Relaxed structures: P63/mmc LaSeF(10-10) on P4/nmm BaHCl(101)

1 cell of LaSeF(10-10) on 1 of BaHCl(101), with [1-210] along [010]; the film is strained by +3.9% and +2.7% in the plane and −2.4% along its normal. The learned potential PET-MAD placed the film on the substrate, for up to three pairs of terminations. DFT then relaxed up to 6 Å on each side of the interface, with the rest of the substrate held and the rest of the film rigid, and the same atoms of each slab alone.

The interface (10 Ba, 10 Cl, 10 F, 10 H, 10 La and 10 Se atoms), relaxed in r2SCAN+rVV10:
60
Lattice="4.369 0 0 0 8.4113 0 0 0 50.4" pbc="T T F"
Cl 2.192 3.293 6.698
H 2.188 6.681 7.116
Ba 0.006 5.269 7.828
Ba 2.187 0.634 8.289
H 0.001 7.768 8.922
Cl 0.001 2.578 9.662
Cl 2.186 5.636 10.284
H 2.185 0.454 10.9
Ba 0.002 7.594 11.658
Ba 2.185 2.882 11.986
H 0 1.603 12.764
Cl 0 4.868 13.336
Cl 2.185 7.885 14.059
H 2.185 2.738 14.631
Ba 0 1.459 15.408
Ba 2.185 5.152 15.72
H 0 3.873 16.497
Cl 0 7.137 17.069
Cl 2.185 1.743 17.792
H 2.185 5.007 18.364
Ba 0 3.728 19.142
Ba 2.187 7.484 19.447
H 0 6.152 20.159
Cl 0.017 0.988 20.977
Cl 2.195 3.966 21.502
H 2.186 7.306 22.018
Ba 4.356 5.989 22.681
Ba 2.281 1.267 23.527
H 0.101 8.223 24.197
Cl 0.132 3.388 24.57
F 2.241 6.567 24.641
La 0.277 6.809 26.106
Se 2.41 0.616 26.979
Se 2.446 4.874 27.323
La 0.264 2.763 28.317
F 0.252 7.037 28.408
F 2.45 2.677 29.506
La 2.44 6.995 29.52
Se 0.264 0.686 30.717
Se 0.267 4.832 30.715
La 2.452 2.759 31.948
F 2.451 6.964 31.88
La 0.267 6.965 33.042
F 0.267 2.762 33.109
Se 2.451 0.657 34.273
Se 2.45 4.864 34.272
F 0.267 6.964 35.436
La 0.267 2.759 35.504
La 2.452 6.965 36.598
F 2.451 2.762 36.666
Se 0.262 0.64 37.83
Se 0.262 4.875 37.832
F 2.452 6.963 38.982
La 2.456 2.76 39.069
F 0.27 2.76 40.224
La 0.262 6.962 40.163
Se 2.452 0.641 41.363
Se 2.452 4.88 41.365
La 0.267 2.759 42.541
F 2.451 2.763 43.679

The slab of P4/nmm BaHCl(101) alone (10 Ba, 10 Cl and 10 H atoms), relaxed in r2SCAN+rVV10:
30
Lattice="4.369 0 0 0 8.4113 0 0 0 32" pbc="T T F"
Cl 2.192 3.293 7.134
H 2.188 6.681 7.553
Ba 0.006 5.269 8.265
Ba 2.187 0.634 8.726
H 0.001 7.768 9.358
Cl 0.001 2.578 10.098
Cl 2.186 5.636 10.72
H 2.185 0.454 11.336
Ba 0.002 7.594 12.095
Ba 2.185 2.882 12.423
H 0 1.603 13.2
Cl 0 4.868 13.772
Cl 2.185 7.885 14.495
H 2.185 2.738 15.067
Ba 0 1.459 15.845
Ba 2.185 5.152 16.156
H 0 3.873 16.934
Cl 0 7.137 17.506
Cl 2.185 1.743 18.229
H 2.185 5.007 18.801
Ba 0 3.728 19.578
Ba 2.183 7.431 19.91
H 4.368 6.154 20.668
Cl 4.368 0.982 21.289
Cl 2.183 4.035 21.901
H 2.183 7.247 22.649
Ba 4.368 5.985 23.272
Ba 2.182 1.356 23.733
H 4.368 8.323 24.427
Cl 4.366 3.321 24.831

The strained slab of P63/mmc LaSeF(10-10) alone (10 F, 10 La and 10 Se atoms), relaxed in r2SCAN+rVV10:
30
Lattice="4.369 0 0 0 8.4113 0 0 0 32" pbc="T T F"
F 2.366 6.983 6.578
La 0.249 6.984 7.741
Se 2.485 0.698 8.882
Se 2.486 4.855 8.884
F 0.295 6.983 10.043
La 0.297 2.776 10.111
La 2.48 6.98 11.213
F 2.485 2.776 11.291
Se 0.301 0.683 12.434
Se 0.301 4.871 12.433
F 2.487 6.981 13.606
La 2.487 2.776 13.674
F 0.302 2.779 14.836
La 0.303 6.982 14.768
Se 2.487 0.674 16
Se 2.485 4.88 15.998
La 0.303 2.776 17.23
F 0.302 6.981 17.163
La 2.487 6.982 18.325
F 2.487 2.779 18.392
Se 0.297 0.657 19.557
Se 0.297 4.892 19.558
F 2.487 6.98 20.708
La 2.491 2.777 20.796
F 0.306 2.777 21.95
La 0.298 6.979 21.89
Se 2.487 0.658 23.09
Se 2.487 4.897 23.091
La 0.303 2.776 24.267
F 2.486 2.78 25.406
